Relaxed surfaces of KNbSe2 (P21/m)

Miller indices refer to the conventional cell with roughly a = 6.5 Å, b = 3.6 Å, c = 8.2 Å, beta = 105.1°. A slab's termination, or an adsorbate's site, needn't be the most stable one. Unless it was free, the lattice is the bulk crystal's, which may come from another functional.

A (10-1) slab (6 K, 6 Nb and 12 Se atoms), relaxed in r2SCAN+rVV10:
24
Lattice="3.6641 0 0 0 8.8221 0 0 0 30.3884" pbc="T T F"
K 0.916 6.61 7.48
Se 2.748 3.938 7.761
Se 2.748 0.383 8.069
Nb 0.916 2.183 8.587
Nb 2.748 0.996 10.666
K 2.748 5.428 10.665
Se 0.916 2.844 11.019
Se 0.916 7.956 11.205
Se 2.748 0.943 13.496
Se 2.748 6.075 13.763
K 0.916 3.571 13.938
Nb 0.916 7.892 14.107
Nb 2.748 6.765 16.282
K 2.748 2.264 16.451
Se 0.916 8.582 16.625
Se 0.916 4.892 16.893
Se 2.748 6.701 19.183
Se 2.748 2.992 19.369
K 0.916 0.408 19.723
Nb 0.916 4.839 19.723
Nb 2.748 3.652 21.802
Se 0.916 5.452 22.319
Se 0.916 1.898 22.628
K 2.748 8.048 22.908
